Relaxed structures from a DFT study of interstitial Si at the Frank partial of interstitial type in Si (Fd-3m)

They can include metastable forms and reference structures, such as a clean host or a free molecule. Learned potentials proposed many of the starting structures, and made any amorphous part.

The defect in the dipole's cell (Si625), relaxed in r2SCAN:
625
Lattice="20.0514 -20.3168 -0.0005 20.2121 20.3168 -0.0013 0 0 15.3992" pbc="T T T"
Si 25.359 -12.395 0.019
Si 18.635 -9.777 0.014
Si 20.88 -9.039 0.036
Si 14.138 -6.761 0.035
Si 32.27 -3.892 0.006
Si 23.33 5.919 0.041
Si 25.554 6.824 0.013
Si 18.8 9.021 0.032
Si 21.047 9.775 0.006
Si 14.343 12.392 0.032
Si 25.374 -10.053 0.056
Si 27.659 -9.524 0.1
Si 27.662 -7.142 0.119
Si 20.891 -6.699 0.074
Si 23.162 -6.038 0.095
Si 16.37 -5.896 0.061
Si 23.174 -3.686 0.125
Si 16.38 -3.518 0.112
Si 11.799 -2.808 0.115
Si 18.656 -2.74 0.122
Si 21.036 2.748 0.107
Si 23.313 3.535 0.084
Si 16.452 3.603 0.129
Si 16.497 5.978 0.092
Si 9.779 6.559 0.129
Si 18.775 6.669 0.065
Si 12.044 7.135 0.116
Si 12.043 9.514 0.105
Si 14.326 10.049 0.06
Si 29.941 -6.604 0.157
Si 29.959 -4.222 0.229
Si 25.441 -3.029 0.164
Si 18.7 -0.368 0.184
Si 20.97 0.375 0.18
Si 14.166 2.893 0.161
Si 9.758 4.163 0.173
Si 25.369 -0.669 0.263
Si 14.173 0.472 0.274
Si 11.914 -0.294 0.422
Si 27.634 -0.388 0.63
Si 8.302 -1.333 1.469
Si 6.015 -1.131 1.597
Si 31.438 1.359 1.61
Si 5.952 1.129 1.655
Si 33.72 1.144 1.678
Si 3.843 1.958 1.744
Si 22.094 18.357 1.737
Si 19.751 -19.145 1.766
Si 17.56 -15.997 1.842
Si 6.386 -4.758 1.835
Si 8.504 -3.628 1.834
Si 35.917 -1.958 1.796
Si 33.825 -1.118 1.757
Si 37.817 1.978 1.759
Si 31.185 3.673 1.819
Si 33.312 4.786 1.837
Si 22.13 16.017 1.832
Si 19.948 19.162 1.765
Si 24.119 -16.06 1.871
Si 19.755 -15.206 1.858
Si 26.443 -13.253 1.943
Si 13.085 -13.202 1.862
Si 19.753 -12.877 1.898
Si 15.267 -12.231 1.886
Si 21.988 -12.151 1.919
Si 15.272 -9.873 1.921
Si 10.813 -9.566 1.881
Si 17.5 -9.023 1.944
Si 10.856 -7.188 1.88
Si 33.343 -4.749 1.928
Si 35.636 -4.253 1.89
Si 26.802 3.53 1.882
Si 6.363 4.74 1.897
Si 26.751 6.011 1.894
Si 28.851 7.225 1.863
Si 22.196 9.035 1.931
Si 28.888 9.604 1.875
Si 24.418 9.908 1.907
Si 17.708 12.154 1.922
Si 24.428 12.262 1.878
Si 19.94 12.888 1.893
Si 26.613 13.234 1.856
Si 19.938 15.219 1.858
Si 28.743 -10.444 2.031
Si 22.006 -9.818 1.959
Si 24.283 -9.197 1.986
Si 24.3 -6.838 2.02
Si 17.513 -6.661 1.984
Si 12.978 -6.028 1.964
Si 19.774 -5.892 2.004
Si 12.965 -3.592 2.029
Si 19.803 -3.528 2.044
Si 15.225 -2.737 2.044
Si 24.508 2.714 1.974
Si 19.885 3.528 2.028
Si 19.918 5.893 1.991
Si 13.11 6.204 2.044
Si 22.18 6.672 1.964
Si 15.389 6.825 2.015
Si 8.695 7.494 2.039
Si 15.412 9.187 1.986
Si 17.686 9.819 1.955
Si 10.962 10.423 2.041
Si 13.264 13.244 1.963
Si 31.016 -7.522 2.068
Si 26.585 -6.226 2.052
Si 26.61 -3.826 2.093
Si 22.09 -2.808 2.058
Si 22.111 -0.425 2.108
Si 17.564 0.42 2.115
Si 17.596 2.796 2.055
Si 10.793 3.157 2.132
Si 13.071 3.798 2.076
Si 28.905 -3.23 2.199
Si 15.3 -0.342 2.171
Si 24.38 0.317 2.159
Si 10.876 0.72 2.42
Si 28.84 -0.837 2.633
Si 8.826 -0.063 3.331
Si 30.885 0.059 3.441
Si 5.038 -1.919 3.544
Si 32.564 -1.602 3.634
Si 7.153 1.599 3.574
Si 34.68 1.946 3.612
Si 20.759 -18.342 3.697
Si 2.884 -1.153 3.653
Si 36.887 -1.142 3.716
Si 2.846 1.159 3.671
Si 36.83 1.17 3.686
Si 18.964 18.354 3.709
Si 20.831 -16.001 3.78
Si 23.048 -15.264 3.799
Si 16.471 -15.225 3.773
Si 23.079 -12.952 3.842
Si 16.435 -12.904 3.808
Si 18.646 -12.1 3.827
Si 11.955 -10.229 3.808
Si 14.116 -9.164 3.848
Si 9.707 -6.535 3.794
Si 5.181 -4.208 3.75
Si 9.727 -4.146 3.781
Si 32.251 -3.888 3.847
Si 7.447 3.883 3.818
Si 29.971 4.169 3.773
Si 34.514 4.238 3.759
Si 29.99 6.563 3.785
Si 25.584 6.767 3.826
Si 32.125 7.723 3.788
Si 25.588 9.172 3.814
Si 27.741 10.258 3.798
Si 21.051 12.117 3.818
Si 27.784 12.622 3.783
Si 23.258 12.937 3.794
Si 16.621 12.955 3.85
Si 16.65 15.268 3.816
Si 23.224 15.256 3.761
Si 18.864 16.013 3.783
Si 25.359 -12.398 3.87
Si 25.373 -10.057 3.909
Si 18.649 -9.76 3.865
Si 20.898 -9.014 3.887
Si 14.131 -6.772 3.886
Si 20.92 -6.664 3.925
Si 23.2 -5.978 3.947
Si 16.365 -5.902 3.912
Si 21.052 2.743 3.943
Si 27.913 2.807 3.9
Si 23.345 3.513 3.907
Si 23.344 5.9 3.876
Si 16.495 5.978 3.94
Si 18.773 6.67 3.911
Si 18.799 9.021 3.879
Si 21.044 9.776 3.85
Si 14.326 10.049 3.913
Si 14.344 12.391 3.887
Si 27.658 -9.53 3.955
Si 27.656 -7.151 3.977
Si 29.928 -6.593 4.012
Si 23.238 -3.602 3.985
Si 16.377 -3.522 3.962
Si 25.527 -2.897 4.021
Si 11.797 -2.81 3.964
Si 18.654 -2.743 3.972
Si 18.703 -0.371 4.03
Si 20.979 0.37 4.025
Si 14.164 2.891 4.008
Si 16.449 3.603 3.975
Si 9.759 4.164 4.023
Si 9.779 6.559 3.979
Si 12.044 7.135 3.969
Si 12.043 9.515 3.962
Si 29.944 -4.209 4.083
Si 25.521 -0.475 4.125
Si 14.168 0.471 4.12
Si 11.911 -0.295 4.269
Si 27.779 0.298 4.376
Si 8.306 -1.333 5.317
Si 6.019 -1.131 5.445
Si 31.391 1.341 5.416
Si 5.955 1.129 5.505
Si 33.68 1.144 5.502
Si 19.754 -19.144 5.624
Si 35.859 -1.95 5.624
Si 33.75 -1.118 5.563
Si 3.846 1.958 5.595
Si 37.82 1.982 5.62
Si 22.102 18.358 5.594
Si 19.959 19.164 5.629
Si 24.121 -16.06 5.72
Si 17.564 -15.993 5.695
Si 19.759 -15.202 5.709
Si 13.081 -13.206 5.712
Si 19.757 -12.872 5.748
Si 15.265 -12.231 5.735
Si 10.809 -9.57 5.73
Si 10.854 -7.191 5.728
Si 6.386 -4.759 5.682
Si 35.627 -4.25 5.738
Si 8.504 -3.628 5.682
Si 31.189 3.651 5.683
Si 6.365 4.739 5.747
Si 33.308 4.784 5.691
Si 28.84 7.218 5.717
Si 28.886 9.598 5.722
Si 24.42 9.901 5.729
Si 24.429 12.258 5.711
Si 19.942 12.886 5.743
Si 26.612 13.233 5.7
Si 19.94 15.217 5.708
Si 22.13 16.019 5.681
Si 26.445 -13.253 5.794
Si 21.991 -12.145 5.769
Si 15.273 -9.874 5.77
Si 22.012 -9.81 5.809
Si 24.287 -9.184 5.834
Si 17.501 -9.02 5.793
Si 17.517 -6.658 5.833
Si 12.975 -6.03 5.814
Si 33.332 -4.737 5.775
Si 26.728 3.611 5.811
Si 19.918 5.892 5.831
Si 26.718 6.054 5.775
Si 22.181 6.669 5.795
Si 22.196 9.032 5.769
Si 15.414 9.185 5.836
Si 17.687 9.816 5.805
Si 17.71 12.151 5.773
Si 13.256 13.253 5.811
Si 28.744 -10.445 5.883
Si 31.006 -7.506 5.921
Si 24.309 -6.821 5.87
Si 26.59 -6.203 5.9
Si 19.779 -5.885 5.852
Si 26.623 -3.794 5.942
Si 12.964 -3.594 5.878
Si 19.808 -3.521 5.892
Si 22.095 -2.79 5.91
Si 15.223 -2.738 5.893
Si 24.469 2.748 5.861
Si 17.595 2.796 5.897
Si 19.885 3.529 5.862
Si 13.072 3.795 5.926
Si 13.111 6.199 5.893
Si 15.39 6.822 5.864
Si 8.697 7.493 5.891
Si 10.96 10.433 5.894
Si 28.901 -3.151 6.029
Si 22.116 -0.413 5.96
Si 15.294 -0.343 6.015
Si 17.555 0.42 5.955
Si 24.383 0.351 6.009
Si 10.793 3.156 5.981
Si 10.878 0.72 6.27
Si 28.807 -0.71 6.388
Si 8.828 -0.064 7.181
Si 30.862 0.074 7.286
Si 5.049 -1.92 7.394
Si 7.155 1.598 7.424
Si 20.766 -18.34 7.548
Si 32.545 -1.588 7.48
Si 2.898 -1.153 7.505
Si 36.845 -1.144 7.549
Si 2.851 1.158 7.522
Si 36.8 1.17 7.53
Si 34.64 1.932 7.454
Si 18.933 18.355 7.549
Si 20.838 -15.998 7.628
Si 23.054 -15.261 7.648
Si 16.467 -15.229 7.623
Si 9.706 -6.532 7.641
Si 5.183 -4.209 7.598
Si 9.726 -4.144 7.629
Si 29.964 4.175 7.624
Si 34.51 4.228 7.609
Si 29.989 6.566 7.636
Si 32.124 7.725 7.638
Si 27.738 10.265 7.643
Si 27.783 12.627 7.629
Si 23.261 12.933 7.634
Si 23.226 15.252 7.605
Si 18.864 16.012 7.63
Si 16.432 -12.907 7.657
Si 23.083 -12.948 7.691
Si 25.362 -12.392 7.719
Si 18.645 -12.1 7.675
Si 11.955 -10.228 7.657
Si 18.65 -9.759 7.714
Si 14.116 -9.164 7.697
Si 20.898 -9.011 7.736
Si 14.132 -6.772 7.735
Si 32.244 -3.874 7.699
Si 7.447 3.881 7.668
Si 23.318 5.927 7.729
Si 25.539 6.839 7.669
Si 18.801 9.018 7.728
Si 25.567 9.219 7.659
Si 21.048 9.771 7.696
Si 21.054 12.112 7.666
Si 14.343 12.394 7.732
Si 16.62 12.955 7.697
Si 16.65 15.269 7.66
Si 25.376 -10.048 7.757
Si 27.661 -9.52 7.803
Si 27.657 -7.136 7.823
Si 20.921 -6.66 7.774
Si 23.201 -5.971 7.797
Si 16.366 -5.901 7.761
Si 23.239 -3.594 7.835
Si 16.377 -3.521 7.81
Si 11.797 -2.809 7.813
Si 18.653 -2.741 7.819
Si 21.02 2.753 7.795
Si 27.882 2.852 7.768
Si 23.292 3.546 7.765
Si 16.454 3.601 7.824
Si 16.498 5.976 7.788
Si 9.78 6.557 7.829
Si 18.776 6.667 7.758
Si 12.046 7.13 7.816
Si 12.046 9.507 7.804
Si 14.327 10.05 7.76
Si 29.918 -6.547 7.856
Si 29.927 -4.135 7.931
Si 25.524 -2.88 7.869
Si 18.684 -0.368 7.87
Si 20.946 0.381 7.856
Si 14.167 2.891 7.858
Si 9.759 4.162 7.873
Si 25.503 -0.455 7.974
Si 14.172 0.471 7.971
Si 11.913 -0.294 8.12
Si 27.755 0.332 8.226
Si 8.308 -1.332 9.169
Si 6.022 -1.132 9.298
Si 31.361 1.331 9.291
Si 33.726 -1.12 9.42
Si 5.957 1.128 9.356
Si 33.656 1.142 9.36
Si 3.848 1.958 9.446
Si 22.1 18.352 9.434
Si 19.747 -19.146 9.465
Si 17.569 -15.995 9.538
Si 6.386 -4.755 9.531
Si 8.505 -3.627 9.531
Si 35.841 -1.946 9.473
Si 37.811 1.979 9.459
Si 31.184 3.649 9.529
Si 33.307 4.782 9.539
Si 26.611 13.239 9.548
Si 22.134 16.011 9.53
Si 19.956 19.16 9.46
Si 24.121 -16.06 9.571
Si 19.762 -15.203 9.556
Si 26.445 -13.254 9.642
Si 13.081 -13.207 9.56
Si 19.758 -12.872 9.596
Si 15.265 -12.231 9.584
Si 21.992 -12.144 9.617
Si 15.273 -9.874 9.619
Si 10.81 -9.562 9.578
Si 17.501 -9.02 9.642
Si 10.854 -7.185 9.576
Si 33.338 -4.738 9.617
Si 35.631 -4.249 9.583
Si 26.658 3.736 9.593
Si 6.365 4.739 9.597
Si 26.684 6.141 9.594
Si 28.839 7.239 9.562
Si 22.191 9.04 9.626
Si 28.886 9.614 9.569
Si 24.407 9.928 9.581
Si 17.712 12.151 9.62
Si 24.423 12.276 9.563
Si 19.944 12.883 9.59
Si 19.941 15.215 9.556
Si 28.743 -10.447 9.729
Si 22.012 -9.809 9.658
Si 24.287 -9.182 9.683
Si 31.01 -7.519 9.741
Si 24.308 -6.818 9.719
Si 17.516 -6.658 9.682
Si 26.588 -6.199 9.749
Si 12.976 -6.028 9.662
Si 19.777 -5.884 9.701
Si 12.964 -3.592 9.727
Si 19.805 -3.521 9.741
Si 15.223 -2.737 9.742
Si 24.434 2.778 9.696
Si 19.878 3.531 9.725
Si 19.912 5.895 9.687
Si 13.113 6.201 9.743
Si 22.17 6.677 9.657
Si 15.392 6.822 9.713
Si 8.697 7.492 9.739
Si 15.416 9.185 9.683
Si 17.69 9.816 9.653
Si 10.962 10.424 9.727
Si 13.258 13.252 9.656
Si 26.616 -3.787 9.788
Si 22.089 -2.785 9.757
Si 22.063 -0.407 9.785
Si 17.561 0.421 9.811
Si 24.298 0.376 9.809
Si 17.592 2.797 9.753
Si 10.795 3.156 9.832
Si 13.074 3.796 9.776
Si 28.878 -3.102 9.903
Si 15.299 -0.342 9.869
Si 10.88 0.72 10.121
Si 28.742 -0.619 10.343
Si 8.83 -0.064 11.033
Si 5.041 -1.922 11.244
Si 30.834 0.076 11.191
Si 32.519 -1.593 11.339
Si 7.157 1.598 11.275
Si 34.643 1.934 11.298
Si 20.76 -18.343 11.392
Si 5.184 -4.211 11.45
Si 2.887 -1.156 11.351
Si 36.866 -1.145 11.381
Si 2.846 1.156 11.368
Si 36.801 1.168 11.373
Si 34.526 4.231 11.446
Si 18.949 18.353 11.388
Si 20.833 -16.002 11.478
Si 23.049 -15.265 11.498
Si 16.479 -15.228 11.466
Si 23.079 -12.952 11.539
Si 16.437 -12.906 11.503
Si 18.648 -12.099 11.523
Si 11.957 -10.218 11.505
Si 14.118 -9.16 11.545
Si 9.707 -6.527 11.491
Si 9.727 -4.14 11.479
Si 32.262 -3.888 11.545
Si 27.794 3.062 11.515
Si 7.448 3.882 11.518
Si 29.969 4.206 11.463
Si 29.994 6.59 11.483
Si 25.524 6.878 11.513
Si 32.129 7.737 11.484
Si 25.56 9.247 11.507
Si 27.737 10.28 11.49
Si 21.053 12.116 11.52
Si 27.783 12.638 11.478
Si 23.262 12.93 11.496
Si 16.622 12.955 11.544
Si 23.227 15.25 11.462
Si 16.649 15.269 11.508
Si 18.865 16.011 11.478
Si 25.358 -12.399 11.567
Si 25.372 -10.058 11.604
Si 18.65 -9.759 11.563
Si 27.656 -9.532 11.65
Si 20.898 -9.011 11.585
Si 14.132 -6.769 11.584
Si 20.92 -6.66 11.623
Si 23.199 -5.969 11.645
Si 16.365 -5.9 11.61
Si 23.302 3.542 11.635
Si 23.319 5.929 11.587
Si 16.497 5.978 11.641
Si 18.775 6.669 11.614
Si 18.801 9.02 11.581
Si 21.047 9.775 11.553
Si 14.328 10.05 11.608
Si 14.344 12.392 11.578
Si 27.653 -7.153 11.664
Si 29.927 -6.608 11.675
Si 29.959 -4.23 11.704
Si 23.236 -3.59 11.684
Si 16.375 -3.52 11.66
Si 25.518 -2.864 11.706
Si 11.799 -2.807 11.663
Si 18.65 -2.741 11.669
Si 18.696 -0.368 11.731
Si 20.965 0.376 11.726
Si 21.027 2.751 11.654
Si 14.166 2.892 11.71
Si 16.451 3.602 11.678
Si 9.76 4.163 11.723
Si 9.78 6.559 11.678
Si 12.046 7.135 11.665
Si 12.044 9.515 11.652
Si 25.369 -0.432 11.753
Si 14.173 0.472 11.822
Si 27.449 0.672 11.92
Si 11.914 -0.293 11.971
Si 8.304 -1.333 13.019
Si 6.017 -1.132 13.146
Si 33.774 -1.119 13.237
Si 5.955 1.129 13.204
Si 33.663 1.145 13.206
Si 31.36 1.307 13.189
Si 19.747 -19.146 13.313
Si 35.876 -1.952 13.303
Si 3.845 1.958 13.293
Si 37.811 1.977 13.305
Si 22.095 18.354 13.286
Si 19.949 19.16 13.312
Si 24.12 -16.06 13.42
Si 17.562 -15.998 13.391
Si 19.757 -15.206 13.407
Si 13.09 -13.204 13.402
Si 19.754 -12.876 13.446
Si 15.27 -12.231 13.43
Si 10.813 -9.551 13.427
Si 10.856 -7.178 13.426
Si 6.386 -4.759 13.385
Si 35.632 -4.25 13.433
Si 8.505 -3.628 13.383
Si 31.209 3.648 13.361
Si 26.646 3.835 13.427
Si 6.364 4.739 13.446
Si 33.322 4.782 13.369
Si 26.674 6.208 13.44
Si 28.843 7.271 13.406
Si 28.886 9.636 13.416
Si 24.429 12.263 13.426
Si 19.942 12.886 13.443
Si 26.614 13.234 13.405
Si 19.939 15.217 13.407
Si 22.132 16.014 13.383
Si 26.444 -13.254 13.492
Si 21.989 -12.149 13.467
Si 15.274 -9.873 13.466
Si 22.008 -9.815 13.507
Si 24.285 -9.192 13.529
Si 17.5 -9.022 13.49
Si 17.514 -6.66 13.53
Si 12.979 -6.023 13.513
Si 33.339 -4.746 13.473
Si 19.916 5.894 13.541
Si 22.176 6.678 13.515
Si 22.194 9.04 13.481
Si 15.414 9.186 13.534
Si 17.688 9.818 13.505
Si 24.418 9.909 13.454
Si 17.709 12.153 13.471
Si 13.261 13.247 13.505
Si 28.743 -10.446 13.579
Si 31.012 -7.514 13.599
Si 24.304 -6.831 13.564
Si 26.589 -6.21 13.588
Si 19.773 -5.89 13.55
Si 26.618 -3.801 13.622
Si 12.966 -3.589 13.578
Si 19.799 -3.524 13.589
Si 22.082 -2.799 13.609
Si 15.226 -2.735 13.593
Si 17.594 2.798 13.605
Si 24.471 2.772 13.566
Si 19.882 3.53 13.579
Si 13.072 3.797 13.626
Si 13.111 6.203 13.593
Si 15.391 6.824 13.564
Si 8.696 7.493 13.588
Si 10.961 10.429 13.582
Si 28.954 -3.328 13.678
Si 22.098 -0.415 13.664
Si 15.3 -0.341 13.72
Si 24.36 0.348 13.719
Si 17.564 0.421 13.665
Si 10.793 3.156 13.682
Si 10.878 0.72 13.971
Si 28.127 0.989 14.169
Si 29.146 -1.127 14.501
Si 8.827 -0.064 14.882
Si 5.04 -1.921 15.093
Si 31.047 0.017 15.108
Si 7.153 1.598 15.124
Si 34.655 1.929 15.145
Si 20.76 -18.343 15.241
Si 32.706 -1.627 15.218
Si 2.887 -1.154 15.201
Si 36.853 -1.145 15.239
Si 2.846 1.158 15.218
Si 36.812 1.169 15.226
Si 28.015 3.139 15.201
Si 18.939 18.357 15.242
Si 20.833 -16.001 15.328
Si 23.049 -15.263 15.348
Si 16.462 -15.235 15.32
Si 9.708 -6.532 15.344
Si 5.182 -4.21 15.301
Si 9.727 -4.143 15.332
Si 34.507 4.224 15.301
Si 30.065 4.33 15.281
Si 30.035 6.672 15.321
Si 32.163 7.773 15.329
Si 27.785 12.628 15.335
Si 23.262 12.931 15.349
Si 23.225 15.251 15.313
Si 18.863 16.014 15.329
Si 23.079 -12.951 15.39
Si 16.426 -12.915 15.356
Si 18.637 -12.113 15.374
Si 11.972 -10.194 15.354
Si 14.129 -9.147 15.395
Si 7.446 3.882 15.368
Si 25.575 9.21 15.388
Si 27.741 10.266 15.352
Si 21.052 12.116 15.371
Si 16.619 12.956 15.395
Si 16.65 15.27 15.36
